Computed properties of HfZrTiMnAl3 (P3m1)

This crystal was built from Hf2Ti2Al3 (P6/mmm; itself a constructed crystal) by replacing 50% of the Ti by Mn in an ordered pattern, then replacing 50% of the Hf by Zr in an ordered pattern.

Our DFT code relaxed the cell in r2SCAN, with our DFT code's soft PAW datasets, plane waves to 500 eV, Gaussian smearing of 0.1 eV. That geometry also served for LDA+SOC (VASP). A copy was also relaxed with PBEsol (our DFT code).

Computing times, on virtual CPUs of a shared AMD EPYC server
Method | k-points | One run
r2SCAN (our DFT code) | 8×8×7 | 1.9 min on 1 CPU
PBEsol (our DFT code) | 8×8×7 | 65 s on 1 CPU
LDA+SOC (VASP) | 8×8×7 | not given
SCAN (GPAW) | 8×8×7 | not given
mBEEF (VASP) | 8×8×7 | not given
HSE06 (VASP) | 6×6×6 | not given
PBEsol+DMFT (w2dynamics) | 8×8×8 | not given
One run is the wall time to compute the 7-atom cell from scratch, at fixed geometry with those k-points, plus any analysis of its bands, orbitals and charges, which differs between methods. HSE06 (VASP) takes its exact exchange from every second k-point along each axis. DMFT's k-points and times are for primitive cells, which can have fewer atoms, and one run covers its bands and all the iterations of its loop.

r2SCAN tends to overstate a metal's moments. The formation energy's elemental references include antiferromagnetic fcc Mn. Bulk HfZrTiMnAl3 was computed with parallel spins. At its relaxed geometry under PBEsol, the lower of two antiparallel starts ends within 15 meV per magnetic atom, so the true order is left open. That test may not hold for r2SCAN, which finds much larger moments.

The crystal is trigonal (P3m1). Its primitive cell in POSCAR format:
HfZrTiMnAl3
1.0
2.6185 4.5354 0
2.6185 -4.5354 0
0 0 -5.15
Al Mn Ti Zr Hf
3 1 1 1 1
Direct
0.5001 0.0003 0.4949
0.5001 0.4999 0.4949
0.9997 0.4999 0.4949
0 0 0.2518
0 0 0.769
0.3333 0.6667 0.9963
0.6667 0.3333 0.9983

At 0 K, r2SCAN finds no imaginary vibration at the zone centre, though the machine-learned potential SevenNet-l3i5 finds it unstable, with imaginary vibration in a supercell of 56 atoms (down to 54i cm⁻¹).

Formation energy (eV/atom): PBEsol gives −0.290
Spin moment per atom (μB): PBEsol gives 0.18, LDA+SOC gives 0.21
Volume per atom (Å³): PBEsol gives 16.50
Bulk modulus (GPa): PBEsol gives 107

OFR2 in the program VASP has no result, as it failed a test of convergence. The hybrid HSE06 in our DFT code has no result, as its electronic state failed the program's own checks. Dynamical mean-field theory (PBEsol+DMFT in w2dynamics; U = 6 eV and J = 0.76 eV on Mn d; U = 3.7 eV and J = 0.57 eV on Ti d) describes the paramagnet at 600 K. Such results depend on U and J. The paramagnet is a bad metal, in which d electrons of Mn scatter too strongly to form quasiparticles, so it has no mass enhancement. It has unscreened d moments of up to 2.2 μB.